Relaxed structures: Im-3m Nb(110) on Pbca HfO2(010)

11 cells of Nb(110) on 3 of HfO2(010), with [1-13] along [001]; the film is strained by −2.2% and −4.6% in the plane and +5.5% along its normal. The learned potential PET-MAD placed the film on the substrate, for up to three pairs of terminations. DFT then relaxed up to 6 Å on each side of the interface, with the rest of the substrate held and the rest of the film rigid, and the same atoms of each slab alone.

The interface (Hf48Nb55O96), relaxed in r2SCAN+rVV10:
199
Lattice="0 5.2138 0 -15.1111 0 0 0 0 44.8" pbc="T T F"
O -13.054 3.417 7.048
O -8.017 3.417 7.048
O -2.98 3.417 7.048
O -10.538 4.408 7.051
O -5.501 4.408 7.051
O -0.464 4.408 7.051
Hf -11.42 2.945 8.057
Hf -6.383 2.945 8.057
Hf -1.346 2.945 8.057
Hf -13.939 4.876 8.056
Hf -8.902 4.876 8.056
Hf -3.865 4.876 8.056
O -12.625 1.197 8.864
O -7.588 1.197 8.864
O -2.551 1.197 8.864
O -10.107 1.41 8.865
O -5.07 1.41 8.865
O -0.033 1.41 8.865
O -15.073 3.901 9.478
O -12.554 3.921 9.477
O -10.036 3.901 9.478
O -7.517 3.921 9.477
O -4.999 3.901 9.478
O -2.48 3.921 9.477
Hf -11.321 0.232 10.312
Hf -6.284 0.232 10.312
Hf -1.247 0.232 10.312
Hf -13.84 2.375 10.312
Hf -8.803 2.375 10.312
Hf -3.766 2.375 10.312
O -14.477 0.657 11.255
O -9.44 0.657 11.255
O -4.403 0.657 11.255
O -11.959 1.951 11.256
O -6.922 1.951 11.256
O -1.885 1.951 11.256
O -14.456 3.249 12.071
O -9.419 3.249 12.071
O -4.382 3.249 12.071
O -11.938 4.573 12.07
O -6.901 4.573 12.07
O -1.864 4.573 12.07
Hf -11.304 2.79 13.012
Hf -6.267 2.79 13.012
Hf -1.23 2.79 13.012
Hf -13.823 5.031 13.012
Hf -8.786 5.031 13.012
Hf -3.749 5.031 13.012
O -10.086 1.242 13.926
O -5.049 1.242 13.926
O -0.012 1.242 13.926
O -12.605 1.365 13.926
O -7.568 1.365 13.926
O -2.531 1.365 13.926
O -12.58 3.849 14.394
O -7.543 3.849 14.394
O -2.506 3.849 14.394
O -15.099 3.972 14.394
O -10.062 3.972 14.394
O -5.025 3.972 14.394
Hf -11.362 0.183 15.308
Hf -6.325 0.183 15.308
Hf -1.288 0.183 15.308
Hf -13.881 2.424 15.308
Hf -8.844 2.424 15.308
Hf -3.807 2.424 15.308
O -13.255 0.645 16.242
O -8.218 0.645 16.242
O -3.181 0.645 16.242
O -10.736 1.962 16.242
O -5.699 1.962 16.242
O -0.662 1.962 16.242
O -13.255 3.252 17.062
O -8.218 3.252 17.062
O -3.181 3.252 17.062
O -10.736 4.569 17.062
O -5.699 4.569 17.062
O -0.662 4.569 17.062
Hf -11.362 2.79 17.995
Hf -6.325 2.79 17.995
Hf -1.288 2.79 17.995
Hf -13.881 5.031 17.995
Hf -8.844 5.031 17.995
Hf -3.807 5.031 17.995
O -12.58 1.242 18.909
O -7.543 1.242 18.909
O -2.506 1.242 18.909
O -15.099 1.365 18.909
O -10.062 1.365 18.909
O -5.025 1.365 18.909
O -10.086 3.849 19.378
O -5.049 3.849 19.378
O -0.012 3.849 19.378
O -12.605 3.972 19.378
O -7.568 3.972 19.378
O -2.531 3.972 19.378
Hf -11.304 0.183 20.292
Hf -6.267 0.183 20.292
Hf -1.23 0.183 20.292
Hf -13.823 2.424 20.292
Hf -8.786 2.424 20.292
Hf -3.749 2.424 20.292
O -14.45 0.647 21.228
O -9.411 0.648 21.233
O -4.384 0.655 21.237
O -11.932 1.956 21.233
O -6.901 1.95 21.238
O -1.865 1.958 21.239
O -14.474 3.267 22.037
O -9.394 3.26 22.043
O -11.932 4.542 22.029
O -6.873 4.561 22.043
O -1.879 4.577 22.045
O -4.368 3.246 22.051
Hf -11.264 2.774 22.996
Hf -6.277 2.764 22.991
Hf -1.235 2.806 22.968
Hf -13.778 5.035 22.972
Hf -8.763 5.044 22.996
Hf -3.774 5.043 22.978
O -10.028 1.246 23.917
O -15.094 1.288 23.866
O -12.55 1.337 23.873
O -7.514 1.328 23.979
O -5.017 1.268 23.974
O -2.519 1.337 23.951
O -5.056 3.966 24.344
O -7.544 3.845 24.356
O -12.559 3.854 24.368
O -2.525 3.871 24.378
O -15.101 3.986 24.374
O -10.036 3.958 24.381
Hf -1.268 0.191 25.221
Hf -13.842 2.411 25.211
Hf -8.813 2.458 25.316
Hf -3.836 2.498 25.278
Hf -6.317 0.093 25.385
Hf -11.297 0.152 25.368
O -13.06 0.796 26.242
O -10.655 1.923 26.234
O -8.109 0.676 26.411
O -0.29 1.618 26.38
O -5.445 1.737 26.474
O -2.692 1.364 26.592
Nb -5.46 3.507 27.946
Nb -4.132 0.656 28.014
Nb -9.545 1.538 28.04
Nb -12.255 2.08 27.953
Nb -8.152 4.083 27.984
Nb -13.491 4.916 28.005
Nb -1.285 0.356 28.058
Nb -15.047 2.761 28.103
Nb -2.668 3.149 28.087
Nb -6.834 1.221 28.157
Nb -10.831 4.342 28.289
Nb -8.821 0.21 30.536
Nb -11.607 0.692 30.505
Nb -14.33 1.188 30.474
Nb -1.988 1.689 30.485
Nb -4.747 2.133 30.47
Nb -7.487 2.612 30.499
Nb -10.219 3.032 30.525
Nb -12.974 3.524 30.512
Nb -0.612 4.073 30.523
Nb -3.375 4.508 30.474
Nb -6.086 4.981 30.494
Nb -1.297 0.236 32.953
Nb -4.045 0.71 32.953
Nb -6.792 1.184 32.953
Nb -9.54 1.658 32.953
Nb -12.287 2.132 32.953
Nb -15.034 2.606 32.953
Nb -2.671 3.08 32.953
Nb -5.418 3.554 32.953
Nb -8.166 4.028 32.953
Nb -10.913 4.502 32.953
Nb -13.661 4.976 32.953
Nb -8.854 0.238 35.403
Nb -11.602 0.712 35.403
Nb -14.349 1.186 35.403
Nb -1.985 1.66 35.403
Nb -4.733 2.134 35.403
Nb -7.48 2.608 35.403
Nb -10.228 3.082 35.403
Nb -12.975 3.556 35.403
Nb -0.612 4.03 35.403
Nb -3.359 4.504 35.403
Nb -6.107 4.978 35.403
Nb -1.301 0.237 37.738
Nb -4.048 0.712 37.738
Nb -6.796 1.185 37.738
Nb -9.543 1.659 37.738
Nb -12.291 2.133 37.738
Nb -15.038 2.607 37.738
Nb -2.675 3.081 37.738
Nb -5.422 3.555 37.738
Nb -8.17 4.029 37.738
Nb -10.917 4.503 37.738
Nb -13.665 4.977 37.738

The strained slab of Im-3m Nb(110) alone (Nb55), relaxed in r2SCAN+rVV10:
55
Lattice="0 5.2138 0 -15.1111 0 0 0 0 23.04" pbc="T T F"
Nb -1.294 0.24 6.711
Nb -4.043 0.714 6.711
Nb -6.79 1.189 6.712
Nb -9.537 1.663 6.711
Nb -12.285 2.137 6.711
Nb -15.032 2.61 6.711
Nb -2.668 3.084 6.711
Nb -5.416 3.559 6.711
Nb -8.164 4.032 6.711
Nb -10.911 4.507 6.711
Nb -13.659 4.981 6.711
Nb -8.85 0.238 9.075
Nb -11.597 0.712 9.075
Nb -14.345 1.186 9.075
Nb -1.981 1.659 9.075
Nb -4.729 2.134 9.075
Nb -7.476 2.608 9.075
Nb -10.224 3.082 9.075
Nb -12.971 3.556 9.075
Nb -0.607 4.029 9.075
Nb -3.355 4.503 9.075
Nb -6.103 4.978 9.075
Nb -1.294 0.235 11.517
Nb -4.041 0.709 11.517
Nb -6.789 1.183 11.517
Nb -9.536 1.657 11.517
Nb -12.284 2.131 11.517
Nb -15.031 2.605 11.517
Nb -2.668 3.079 11.517
Nb -5.415 3.553 11.517
Nb -8.163 4.027 11.517
Nb -10.91 4.501 11.517
Nb -13.658 4.975 11.517
Nb -8.851 0.238 13.967
Nb -11.598 0.712 13.967
Nb -14.346 1.186 13.967
Nb -1.982 1.66 13.967
Nb -4.73 2.134 13.967
Nb -7.477 2.608 13.967
Nb -10.225 3.082 13.967
Nb -12.972 3.556 13.967
Nb -0.609 4.03 13.967
Nb -3.356 4.504 13.967
Nb -6.104 4.978 13.967
Nb -1.298 0.237 16.302
Nb -4.045 0.711 16.302
Nb -6.793 1.185 16.302
Nb -9.54 1.659 16.302
Nb -12.288 2.133 16.302
Nb -15.035 2.607 16.302
Nb -2.671 3.081 16.302
Nb -5.419 3.555 16.302
Nb -8.166 4.029 16.302
Nb -10.914 4.503 16.302
Nb -13.661 4.977 16.302
